Relaxed structures from a DFT study of interstitial H near the interface of amorphous Al2O3 on amorphous InGaZn4O7

They can include metastable forms and reference structures, such as a clean host or a free molecule. Learned potentials proposed many of the starting structures, and made any amorphous part.

A periodic cell (Al52Ga11HIn11O155Zn44, net moment 1 μB), relaxed in r2SCAN:
274
Lattice="11 0 0 0 11 0 0 0 25.5228" pbc="T T T"
Al 3.614 1.364 0.048
Zn 3.563 4.407 0.059
Zn 0.548 1.335 0.239
O 5.514 3.904 0.156
O 8.562 7.766 0.16
Al 10.669 4.583 0.357
Zn 2.218 6.996 0.417
Zn 5.084 8.643 0.374
Ga 6.629 0.503 0.515
Zn 10.507 7.912 0.461
O 6.996 9.732 0.571
In 7.55 5.812 0.671
O 3.204 8.861 0.791
Zn 8.609 2.293 1.427
O 2.987 5.611 1.443
O 5.997 7.208 1.411
O 3.96 1.87 1.703
O 10.409 1.545 1.839
O 6.867 1.362 2.118
O 7.75 3.973 2.053
O 10.85 4.471 2.142
O 0.88 7.606 2.082
In 7.744 8.449 2.126
In 5.696 3.197 2.285
Zn 4.465 6.52 2.393
O 8.664 6.579 2.534
Zn 1.357 5.685 2.604
Zn 2.377 8.901 2.654
Zn 10.724 10.892 2.819
O 9.549 9.345 2.968
O 1.681 10.681 3.04
Ga 3.059 0.957 3.063
Zn 0.33 2.772 3.178
O 4.873 4.878 3.332
Zn 10.512 7.683 3.54
In 8.94 4.812 3.634
O 3.806 7.909 3.634
O 6.964 9.582 3.664
O 2.161 2.43 3.81
O 4.418 10.977 3.82
Zn 6.332 0.619 3.854
O 5.483 2.502 4.404
O 1.951 5.467 4.466
Zn 5.263 8.976 4.454
Ga 8.665 10.007 4.624
O 10.19 3.355 4.712
In 3.429 3.845 4.693
O 10.303 0.154 4.806
Zn 5.747 5.77 4.835
O 0.961 8.388 4.844
O 9.957 6.33 5.026
Zn 2.629 7.287 5.098
Zn 1.063 10.337 5.213
O 7.571 5.024 5.276
O 7.685 0.44 5.359
O 6.371 7.402 5.575
Zn 4.339 0.579 5.688
In 0.371 4.821 5.768
Zn 9.446 1.596 5.892
Ga 8.149 6.866 5.916
O 8.933 8.661 5.862
O 4.669 4.681 6.108
O 2.487 0.268 6.183
In 6.47 3.264 6.182
O 5.057 9.779 6.23
In 10.797 7.968 6.597
O 1.875 3.584 6.665
O 3.294 7.725 6.854
Zn 6.666 10.801 6.914
Zn 1.525 1.669 6.978
O 5.441 1.472 7.069
O 8.218 2.479 7.139
Zn 5.371 8.142 7.234
O 0.605 6.18 7.45
Zn 2.896 9.624 7.393
O 0.837 9.508 7.468
O 10.733 1.489 7.592
O 8.733 6.851 7.746
Zn 4.697 5.132 7.987
O 6.259 4.039 8.236
Zn 2.368 6.817 8.252
O 6.783 9.636 8.448
Zn 9.71 2.882 8.511
Ga 1.997 3.845 8.52
Zn 4.245 1.19 8.561
O 5.609 6.771 8.557
Zn 0.066 10.841 8.618
Zn 6.99 2.321 8.764
Zn 7.317 5.629 8.839
Zn 10.266 5.722 8.929
O 2.615 2.153 8.951
O 3.88 10.314 8.962
In 8.379 8.499 9.11
O 3.142 5.119 9.164
O 8.812 4.479 9.346
O 0.421 3.991 9.428
O 9.538 10.134 9.709
O 2.436 7.711 9.909
O 5.675 1.4 9.956
O 8.568 2.037 10.052
Zn 5.736 10.239 10.07
O 1.19 10.962 10.243
O 10.473 7.124 10.267
O 7.547 7.107 10.437
Zn 5.543 7.323 10.4
In 2.866 9.629 10.711
Ga 8.594 0.383 10.832
In 2.118 1.709 10.967
Ga 8.446 3.667 11.077
Ga 1.113 7.254 11.066
Zn 3.49 5.127 11.186
O 4.787 8.883 11.29
Ga 5.442 2.471 11.398
O 6.631 3.892 11.371
Zn 0.429 4.389 11.362
Zn 10.809 9.982 11.385
O 7.167 10.45 11.399
O 3.765 3.215 11.718
Zn 9.013 6.949 11.714
O 9.625 4.912 11.834
O 4.96 6.144 11.939
O 3.364 0.354 11.965
O 1.718 5.747 12.062
O 1.206 8.809 12.052
O 9.84 0.449 12.176
O 0.797 2.686 12.231
O 9.395 8.656 12.645
Zn 6.517 5.336 12.732
O 8.465 2.609 12.88
Zn 4.718 7.826 12.979
Zn 7.738 9.571 13.004
O 5.573 1.665 13.201
Ga 10.221 1.996 13.156
Al 4.142 0.481 13.49
O 8.034 6.216 13.602
Zn 0.011 8.58 13.664
Zn 4.346 3.407 13.845
Zn 9.677 5.24 13.766
O 2.995 7.459 13.876
Al 1.956 6.019 13.991
Ga 7.131 2.45 14.117
O 6.362 8.262 14.111
Zn 1.648 2.613 14.204
O 2.704 4.352 14.229
O 0.182 6.659 14.183
O 6.207 4.101 14.322
O 4.233 9.871 14.299
O 0.307 1.196 14.385
O 10.506 3.681 14.399
O 7.166 10.625 14.592
O 3.326 1.431 14.725
Al 2.843 8.839 14.936
O 1.237 9.578 14.859
Al 7.61 7.272 14.965
Al 5.795 9.669 15.217
Al 0.347 10.954 15.549
O 7.84 1.889 15.749
O 9.092 7.787 15.834
O 1.741 5.941 15.928
O 9.673 10.393 15.91
Al 8.096 0.172 15.952
O 4.342 5.701 15.997
Al 0.119 6.725 16.013
O 4.557 3.248 16.096
Al 10.762 3.813 16.106
Al 2.956 4.434 16.135
Al 5.872 4.736 16.052
Al 4.184 1.537 16.331
O 1.481 3.218 16.255
O 6.877 6.337 16.259
O 5.214 0.092 16.481
O 10.049 5.422 16.567
O 3.175 8.356 16.591
O 6.4 8.89 16.695
O 7.361 4.12 16.988
Al 9.734 8.96 16.961
O 0.774 0.485 17.098
O 0.331 8.181 17.074
O 9.894 2.872 17.244
Al 3.522 6.498 17.411
Al 1.464 1.968 17.545
Al 8.025 2.534 17.509
Al 8.458 5.414 17.492
O 7.671 0.051 17.701
O 3.171 1.491 17.79
Al 6.404 7.473 17.809
O 3.043 4.745 17.908
Al 1.919 8.64 17.854
Al 6.023 10.256 17.93
O 6.288 2.394 18.342
O 5.03 6.538 18.427
H 5.926 1.497 18.514
O 7.768 6.646 18.591
O 2.432 7.186 18.64
O 9.444 9.439 18.648
O 2.288 10.046 18.82
O 1.073 2.949 18.939
O 5.851 8.861 19.044
O 8.835 1.886 19.075
Al 10.184 3.111 19.115
O 9.124 4.584 19.058
Al 8.937 0.139 19.233
Al 3.347 0.42 19.203
O 5.142 0.274 19.272
Al 2.486 4.191 19.455
Al 5.704 3.196 19.8
Al 10.006 8.521 20.047
O 3.898 3.102 20.07
O 6.443 4.759 20.091
O 1.131 5.29 20.076
Al 8.198 5.647 20.149
Al 5.18 5.991 20.1
O 0.736 8.437 20.083
O 10.686 0.253 20.251
Al 2.02 6.961 20.345
Al 1.212 10.159 20.4
O 9.371 6.998 20.459
O 7.74 10.82 20.542
O 3.568 5.595 20.643
Al 4.981 8.688 20.578
O 2.462 0.459 20.76
Al 6.116 0.405 20.924
O 10.515 3.052 20.945
O 3.267 8.355 20.991
O 5.849 2.124 21.183
O 5.835 7.23 21.187
Al 0.581 4.36 21.44
O 9.518 9.198 21.624
O 5.227 10.053 21.628
Al 10.73 1.439 21.656
Al 4.149 2.667 21.862
O 2.212 3.737 22.048
O 8.38 5.565 22.017
O 1.817 6.645 22.146
Al 9.034 7.312 22.185
Al 8.405 10.489 22.214
O 0.958 10.064 22.334
O 9.216 1.139 22.501
Al 3.284 5.356 22.527
Al 2.332 0.328 22.573
O 3.922 1.169 22.785
O 4.698 4.109 22.805
Al 2.95 8.084 22.769
O 6.817 0.344 22.94
O 1.048 1.622 22.919
O 10.791 4.81 22.97
O 7.632 7.959 22.994
Al 5.967 7.246 23.087
O 4.202 6.85 23.158
Al 8.948 4.593 23.342
O 10.439 7.506 23.268
O 7.545 3.392 23.38
Al 10.621 9.321 23.378
Al 5.036 10.582 23.388
Al 7.886 1.672 23.541
O 3.241 9.855 23.492
Al 0.814 6.362 23.679
Al 1.63 3.269 23.796
O 8.96 9.965 23.88
Al 6.029 4.232 23.991
O 2.264 5.094 24.085
O 5.744 8.895 24.073
O 6.533 5.896 24.187
O 1.931 7.868 24.246
Al 7.705 8.9 24.556
O 3.018 2.755 24.764
Al 2.115 9.583 25.03
O 5.041 0.428 25.072
O 0.383 3.16 25.116
O 9.065 4.74 25.119
O 0.291 9.551 25.083
O 7.995 1.475 25.263
O 0.327 6.151 25.433
O 2.169 0.337 25.501

A periodic cell (Al52Ga11HIn11O155Zn44, charge -1), relaxed in r2SCAN:
274
Lattice="11 0 0 0 11 0 0 0 25.5228" pbc="T T T"
Zn 3.519 4.397 0.04
O 5.438 3.804 0.103
Zn 0.663 1.445 0.202
O 8.548 7.726 0.194
Al 10.587 4.609 0.385
Zn 2.238 6.961 0.385
Zn 5.088 8.654 0.397
Ga 6.617 0.485 0.517
Zn 10.501 7.861 0.478
In 7.504 5.814 0.65
O 7.003 9.712 0.591
O 3.206 8.832 0.799
Zn 8.641 2.276 1.398
O 5.995 7.191 1.438
O 4.037 1.744 1.508
O 2.984 5.609 1.456
O 10.46 1.561 1.827
O 7.745 3.968 2.021
O 6.909 1.339 2.127
O 0.871 7.574 2.123
In 7.747 8.438 2.126
In 5.675 3.134 2.2
O 10.812 4.475 2.166
Zn 4.454 6.502 2.391
Zn 1.348 5.674 2.586
O 8.684 6.593 2.592
Zn 2.365 8.869 2.626
Zn 10.714 10.871 2.715
Ga 3.106 0.934 2.877
O 9.551 9.348 2.942
O 1.686 10.675 2.976
Zn 0.352 2.752 3.169
O 4.894 4.842 3.283
Zn 10.473 7.659 3.539
In 8.94 4.785 3.617
O 3.8 7.893 3.63
O 2.221 2.417 3.679
O 6.965 9.577 3.657
Zn 6.308 0.607 3.843
O 4.393 10.973 3.782
O 5.478 2.494 4.349
O 1.964 5.439 4.446
Zn 5.281 8.93 4.427
In 3.454 3.806 4.624
Ga 8.67 10.021 4.59
O 10.215 3.342 4.707
O 10.301 0.168 4.753
Zn 5.762 5.719 4.798
O 0.943 8.389 4.849
O 9.963 6.29 5.039
Zn 1.079 10.353 5.05
Zn 2.612 7.278 5.079
O 7.686 0.441 5.345
O 7.577 4.982 5.261
O 6.366 7.356 5.548
Zn 4.269 0.497 5.657
In 0.387 4.81 5.746
O 8.938 8.636 5.783
Zn 9.449 1.573 5.898
Ga 8.146 6.848 5.892
O 4.651 4.648 6.064
O 2.419 0.2 6.165
In 6.449 3.213 6.158
O 5.085 9.753 6.176
O 1.839 3.547 6.636
In 10.773 7.963 6.594
O 3.274 7.718 6.829
Zn 6.645 10.807 6.894
O 5.374 1.45 6.993
Zn 1.532 1.62 7.026
O 8.205 2.457 7.137
Zn 5.356 8.151 7.226
O 0.59 6.159 7.414
Zn 2.796 9.583 7.412
O 10.71 1.472 7.582
O 0.791 9.421 7.585
O 8.741 6.881 7.718
Zn 4.686 5.122 7.946
O 6.256 4.041 8.181
Zn 2.35 6.792 8.223
O 6.769 9.626 8.418
Zn 9.721 2.867 8.536
Ga 1.991 3.822 8.499
O 5.6 6.759 8.52
Zn 4.255 1.18 8.557
Zn 0.053 10.841 8.635
Zn 7.017 2.369 8.785
Zn 7.306 5.628 8.826
O 2.57 2.101 8.863
Zn 10.25 5.726 8.921
O 3.86 10.294 8.898
O 3.126 5.115 9.1
In 8.361 8.506 9.13
O 8.797 4.475 9.328
O 0.406 4.006 9.388
O 9.507 10.155 9.682
O 5.707 1.411 9.909
O 2.402 7.703 9.863
O 8.577 2.057 10.077
Zn 5.703 10.231 10.064
O 10.432 7.156 10.219
O 1.174 10.984 10.251
O 7.53 7.083 10.401
Zn 5.521 7.276 10.383
In 2.852 9.61 10.669
Ga 8.553 0.381 10.816
In 2.161 1.707 10.969
Ga 1.075 7.269 11.028
Ga 8.43 3.7 11.102
Zn 3.466 5.124 11.213
O 4.773 8.844 11.229
O 6.609 3.919 11.337
Ga 5.417 2.487 11.372
O 3.711 3.198 11.45
Zn 0.404 4.413 11.356
Zn 10.782 9.995 11.383
O 7.163 10.388 11.355
Zn 8.972 6.965 11.721
O 3.524 0.322 11.769
O 9.605 4.966 11.826
O 4.942 6.148 11.937
O 1.694 5.781 12.026
O 1.19 8.822 12.004
O 0.711 2.67 12.121
O 9.774 0.429 12.178
O 9.388 8.673 12.607
Zn 6.471 5.316 12.776
O 8.469 2.679 12.902
Zn 4.738 7.86 12.976
Zn 7.723 9.592 13.025
O 5.647 1.646 13.115
Ga 10.185 1.989 13.103
Al 4.127 0.553 13.384
O 8.001 6.266 13.604
Zn 10.998 8.616 13.655
Zn 9.67 5.329 13.787
O 3.006 7.565 13.859
Al 2.002 6.099 14.004
Ga 7.122 2.433 14.134
Zn 1.558 2.749 14.119
Zn 4.321 3.268 14.069
O 6.337 8.352 14.083
O 3.163 1.695 14.198
O 2.752 4.465 14.188
O 0.219 6.729 14.208
O 6.192 4.087 14.33
O 4.221 10.018 14.313
O 0.18 1.303 14.424
O 10.614 3.827 14.368
O 7.213 10.645 14.616
O 1.226 9.662 14.762
Al 2.845 8.959 14.923
Al 7.562 7.35 14.972
Al 5.765 9.796 15.263
Al 0.368 0.02 15.523
O 7.789 1.888 15.79
O 9.032 7.889 15.832
O 1.814 6.018 15.939
Al 8.112 0.179 16.009
O 4.347 5.727 15.997
Al 0.216 6.777 16.041
O 9.724 10.468 15.98
O 4.571 3.264 16.133
Al 10.817 3.865 16.094
Al 2.976 4.463 16.113
Al 5.902 4.807 16.057
O 1.529 3.26 16.231
O 6.806 6.41 16.22
O 5.325 0.202 16.547
O 10.134 5.501 16.603
O 3.17 8.492 16.577
O 6.274 8.888 16.693
O 7.426 4.195 16.919
O 1.005 0.488 17.011
Al 9.752 8.996 16.973
Al 4.864 1.833 17.148
O 0.371 8.255 17.055
O 9.861 2.975 17.182
Al 3.528 6.503 17.423
Al 1.659 1.976 17.488
Al 7.954 2.586 17.527
Al 8.576 5.371 17.547
O 7.707 10.902 17.732
Al 6.406 7.45 17.802
O 3.03 4.77 17.892
Al 1.962 8.75 17.866
O 3.309 1.558 17.97
Al 6.025 10.241 17.984
O 6.166 2.433 18.199
O 5.045 6.49 18.442
O 7.767 6.573 18.582
O 2.45 7.253 18.621
O 9.528 9.397 18.687
O 8.95 1.772 18.923
O 1.103 2.918 18.876
O 2.284 10.107 18.94
Al 10.231 3.045 19.034
O 9.143 4.522 19.09
O 5.93 8.802 19.068
Al 8.899 0.053 19.221
O 5.14 0.188 19.33
Al 3.384 0.451 19.372
Al 2.521 4.156 19.424
Al 5.853 2.901 19.954
O 3.877 3.117 20.102
O 1.169 5.269 20.058
Al 5.213 5.873 20.098
Al 10.057 8.485 20.093
O 6.464 4.626 20.176
Al 8.175 5.577 20.168
O 0.784 8.415 20.177
O 10.75 0.201 20.34
H 7.174 1.906 20.276
Al 2.079 6.955 20.335
O 9.359 6.967 20.461
Al 1.264 10.143 20.517
Al 5.06 8.665 20.596
O 7.789 10.647 20.574
O 3.572 5.614 20.66
Al 6.2 0.469 20.882
O 10.521 3.018 20.887
O 2.534 0.456 20.964
O 3.326 8.351 20.994
O 5.865 7.149 21.195
Al 0.578 4.324 21.386
O 5.395 1.925 21.482
Al 10.692 1.434 21.654
O 9.585 9.131 21.696
O 5.31 10.042 21.653
Al 3.877 2.684 21.935
O 8.418 5.517 22.038
O 2.177 3.699 22.083
O 1.829 6.644 22.142
Al 9.054 7.264 22.192
Al 8.438 10.427 22.239
O 9.197 1.105 22.502
Al 3.28 5.381 22.53
O 1.001 10.007 22.476
Al 2.253 0.343 22.767
Al 2.979 8.092 22.754
O 4.599 4.111 22.875
O 6.883 0.248 23.017
O 0.919 1.64 22.971
O 10.835 4.723 22.969
O 7.656 7.898 23.016
Al 5.986 7.181 23.076
O 3.617 1.391 23.248
O 4.21 6.852 23.177
O 10.436 7.432 23.313
O 7.539 3.35 23.39
Al 8.961 4.534 23.351
Al 10.628 9.252 23.431
Al 5.161 10.423 23.409
O 3.333 9.806 23.502
Al 7.887 1.625 23.554
Al 0.835 6.346 23.676
Al 1.432 3.332 23.813
O 8.991 9.912 23.926
Al 5.997 4.178 23.956
O 2.238 5.112 24.085
O 5.799 8.802 24.116
O 6.497 5.838 24.205
O 1.949 7.845 24.237
Al 7.719 8.857 24.566
O 5.083 0.343 25.03
Al 2.12 9.53 25.013
O 2.593 2.813 25.094
O 0.098 3.166 25.071
O 9.018 4.817 25.111
Al 3.605 1.385 25.215
O 0.296 9.451 25.155
O 2.151 0.293 25.338
O 7.995 1.461 25.282
O 0.34 6.125 25.458

A periodic cell (Al52Ga11HIn11O155Zn44, charge -1), relaxed in r2SCAN:
274
Lattice="11 0 0 0 11 0 0 0 25.5228" pbc="T T T"
O 2.188 0.312 0.035
Zn 3.572 4.39 0.035
Al 3.624 1.352 0.068
Zn 0.554 1.316 0.188
O 5.522 3.888 0.17
O 8.558 7.75 0.187
Al 10.691 4.568 0.347
Zn 2.274 6.945 0.345
Zn 10.523 7.894 0.434
Zn 5.088 8.645 0.391
Ga 6.665 0.515 0.514
In 7.556 5.82 0.65
O 7.014 9.743 0.599
O 3.208 8.828 0.801
Zn 8.631 2.323 1.445
O 2.996 5.595 1.443
O 6.016 7.201 1.447
O 3.953 1.88 1.726
O 10.434 1.559 1.84
O 6.88 1.378 2.131
O 7.758 4.002 2.072
O 10.855 4.467 2.14
O 0.864 7.598 2.097
In 7.75 8.455 2.129
In 5.7 3.201 2.274
Zn 4.458 6.522 2.386
Zn 1.351 5.706 2.574
O 8.718 6.619 2.595
Zn 2.35 8.888 2.625
Zn 10.726 10.897 2.8
O 9.538 9.376 2.96
Ga 3.046 0.948 3.062
O 1.674 10.671 3.058
Zn 0.337 2.777 3.169
O 4.868 4.88 3.328
Zn 10.468 7.677 3.523
In 8.946 4.824 3.647
O 3.792 7.908 3.627
O 6.949 9.588 3.66
O 2.157 2.427 3.819
O 4.405 10.982 3.827
Zn 6.31 0.625 3.851
O 5.485 2.517 4.388
O 1.946 5.46 4.444
Zn 5.26 8.957 4.443
Ga 8.648 10.025 4.605
O 10.2 3.367 4.709
In 3.427 3.843 4.668
O 10.283 0.173 4.797
Zn 5.734 5.757 4.838
O 0.914 8.368 4.847
O 9.952 6.299 5.061
Zn 2.598 7.299 5.074
Zn 1.015 10.317 5.222
O 7.559 5.017 5.277
O 7.669 0.449 5.357
O 6.351 7.388 5.572
Zn 4.306 0.533 5.703
In 0.381 4.823 5.756
O 8.919 8.644 5.796
Zn 9.44 1.587 5.913
Ga 8.126 6.866 5.915
O 4.643 4.667 6.098
O 2.45 0.249 6.17
In 6.455 3.242 6.178
O 5.073 9.767 6.205
In 10.748 7.944 6.603
O 1.847 3.587 6.655
O 3.265 7.735 6.825
Zn 6.653 10.807 6.915
O 5.405 1.468 7.04
Zn 1.541 1.657 7.018
O 8.209 2.479 7.142
Zn 5.363 8.167 7.252
O 0.585 6.166 7.433
O 0.77 9.522 7.428
Zn 2.829 9.607 7.395
O 10.722 1.508 7.582
O 8.748 6.897 7.732
Zn 4.684 5.122 7.98
O 6.256 4.048 8.203
Zn 2.361 6.791 8.214
O 6.765 9.614 8.426
Zn 9.716 2.885 8.542
Ga 1.986 3.841 8.519
O 5.593 6.763 8.532
Zn 4.249 1.194 8.58
Zn 0.056 10.86 8.617
Zn 7.003 2.364 8.789
Zn 7.304 5.636 8.846
O 2.571 2.123 8.878
Zn 10.245 5.732 8.945
O 3.857 10.307 8.901
O 3.122 5.131 9.126
In 8.364 8.513 9.159
O 8.792 4.483 9.337
O 0.4 4.016 9.401
O 9.517 10.167 9.663
O 2.334 7.752 9.822
O 5.704 1.402 9.929
O 8.568 2.062 10.069
Zn 5.701 10.232 10.07
O 10.412 7.168 10.236
O 1.168 10.986 10.233
O 7.525 7.081 10.408
Zn 5.525 7.271 10.397
In 2.844 9.618 10.665
Ga 8.557 0.387 10.806
In 2.145 1.709 10.975
Ga 1.062 7.282 11.034
Ga 8.416 3.693 11.11
Zn 3.469 5.111 11.226
O 4.759 8.841 11.217
O 6.595 3.913 11.335
O 7.179 10.373 11.341
Ga 5.415 2.472 11.394
Zn 0.405 4.409 11.367
Zn 10.783 10.005 11.384
O 3.709 3.19 11.481
Zn 8.955 6.966 11.742
O 3.511 0.325 11.765
O 9.604 4.946 11.828
O 4.938 6.144 11.946
O 1.698 5.784 12.006
O 1.195 8.834 12.012
O 0.707 2.669 12.137
O 9.778 0.447 12.163
O 9.395 8.695 12.592
Zn 6.45 5.285 12.791
O 8.428 2.65 12.903
Zn 4.737 7.867 12.967
Zn 7.746 9.628 13.037
O 5.624 1.632 13.134
Ga 10.161 2.004 13.119
Al 4.112 0.529 13.384
O 7.99 6.258 13.556
Zn 10.988 8.629 13.657
Zn 9.656 5.32 13.784
O 3.002 7.541 13.84
Al 2 6.077 13.983
O 6.353 8.374 14.037
Zn 1.542 2.703 14.135
Zn 4.29 3.245 14.051
O 3.142 1.642 14.23
Ga 7.114 2.405 14.176
O 2.709 4.427 14.177
O 0.218 6.718 14.152
O 6.18 4.058 14.348
O 4.216 9.976 14.278
O 0.163 1.269 14.411
O 10.538 3.774 14.367
O 7.203 10.683 14.626
O 1.223 9.652 14.793
Al 7.547 7.334 14.927
Al 2.842 8.931 14.906
Al 5.771 9.766 15.232
Al 0.337 0.01 15.54
O 9.012 7.91 15.739
O 7.799 1.914 15.845
O 1.791 5.999 15.913
Al 8.103 0.202 16.037
O 4.306 5.678 15.997
Al 0.207 6.785 15.977
O 9.694 10.453 15.983
O 4.485 3.215 16.097
Al 10.767 3.895 16.085
Al 2.938 4.438 16.118
Al 5.883 4.802 16.057
O 6.718 6.406 16.117
O 1.456 3.265 16.241
O 5.25 0.103 16.511
O 10.114 5.552 16.512
O 3.161 8.43 16.552
O 6.292 8.849 16.664
Al 9.702 8.957 16.942
O 0.881 0.557 17.034
Al 4.744 1.737 17.029
O 0.332 8.231 17.016
O 7.291 4.196 17.06
O 9.686 3.297 17.271
Al 3.528 6.472 17.423
Al 1.605 2.002 17.51
Al 8.72 5.148 17.62
Al 7.833 2.562 17.683
Al 6.468 7.375 17.737
O 7.666 10.892 17.747
Al 1.919 8.655 17.8
O 3.241 1.499 17.929
O 3.02 4.736 17.909
Al 6.017 10.165 17.94
O 6.021 2.214 18.116
O 5.043 6.519 18.421
O 7.855 6.506 18.459
O 2.427 7.209 18.616
O 9.502 9.362 18.664
O 9.165 1.656 18.778
O 2.177 10.018 18.841
O 1.098 2.931 18.906
Al 10.242 3.068 19.105
O 6.018 8.759 19.072
Al 8.963 0.017 19.203
Al 3.294 0.324 19.243
O 5.033 0.016 19.313
O 9.323 4.631 19.276
H 7.639 3.033 19.4
Al 2.554 4.165 19.488
Al 6.021 3.111 19.672
O 4.007 3.139 20.082
O 1.152 5.269 20.073
Al 5.173 5.975 20.104
Al 10.006 8.502 20.104
O 6.445 4.806 20.168
Al 8.158 5.639 20.165
O 0.724 8.346 20.187
O 10.721 0.138 20.343
Al 2.024 6.933 20.331
O 9.203 7.067 20.49
Al 1.222 10.071 20.469
O 3.551 5.614 20.643
Al 5.046 8.683 20.562
O 7.786 10.832 20.564
Al 6.102 0.323 20.769
O 2.469 0.385 20.808
O 10.559 2.958 20.948
O 3.304 8.377 20.983
O 5.935 2.026 21.119
O 5.821 7.207 21.224
Al 0.557 4.329 21.41
Al 10.769 1.369 21.677
O 9.537 9.195 21.696
O 5.348 10.005 21.675
Al 4.334 2.625 21.782
O 2.17 3.762 22.052
O 8.383 5.561 22.074
O 1.831 6.646 22.152
Al 9.003 7.297 22.228
Al 8.411 10.493 22.257
O 1.02 9.995 22.411
Al 3.279 5.329 22.51
Al 2.395 0.308 22.594
O 9.257 1.124 22.556
O 3.994 1.165 22.768
O 4.716 4.075 22.81
Al 2.962 8.084 22.751
O 1.089 1.572 22.959
O 10.793 4.791 22.965
O 7.617 7.955 23.036
O 6.875 0.306 23.087
Al 5.953 7.24 23.097
O 4.193 6.833 23.182
O 10.428 7.477 23.305
O 7.557 3.374 23.414
Al 8.971 4.568 23.35
Al 10.627 9.296 23.391
Al 5.103 10.597 23.394
O 3.294 9.859 23.522
Al 7.925 1.66 23.581
Al 0.818 6.343 23.657
Al 1.653 3.243 23.766
O 8.986 9.943 23.934
Al 6.038 4.219 23.991
O 2.283 5.085 24.102
O 5.752 8.877 24.123
O 6.512 5.887 24.225
O 1.938 7.872 24.239
Al 7.699 8.905 24.573
O 3.015 2.729 24.779
Al 2.131 9.57 25.024
O 5.059 0.432 25.112
O 0.392 3.146 25.102
O 9.078 4.729 25.138
O 0.305 9.54 25.117
O 8.053 1.492 25.311
O 0.352 6.135 25.436
